Relaxed crystal structures

TlAsSe2 (R-3m), relaxed in r2SCAN+rVV10:
{"group": "R-3m", "cell": {"a": 3.946, "c": 22.497}, "sites": [["Tl", "3a", 0, 0, 0], ["As", "3b", 0, 0, 0.5], ["Se", "6c", 0, 0, 0.2326]]}

TlRhSe2 (R-3m), relaxed in r2SCAN+rVV10:
{"group": "R-3m", "cell": {"a": 3.803, "c": 21.396}, "sites": [["Tl", "3a", 0, 0, 0], ["Rh", "3b", 0, 0, 0.5], ["Se", "6c", 0, 0, 0.2245]]}

TlAsS2 (R-3m), relaxed in r2SCAN+rVV10:
{"group": "R-3m", "cell": {"a": 3.765, "c": 22.02}, "sites": [["Tl", "3a", 0, 0, 0], ["As", "3b", 0, 0, 0.5], ["S", "6c", 0, 0, 0.2306]]}
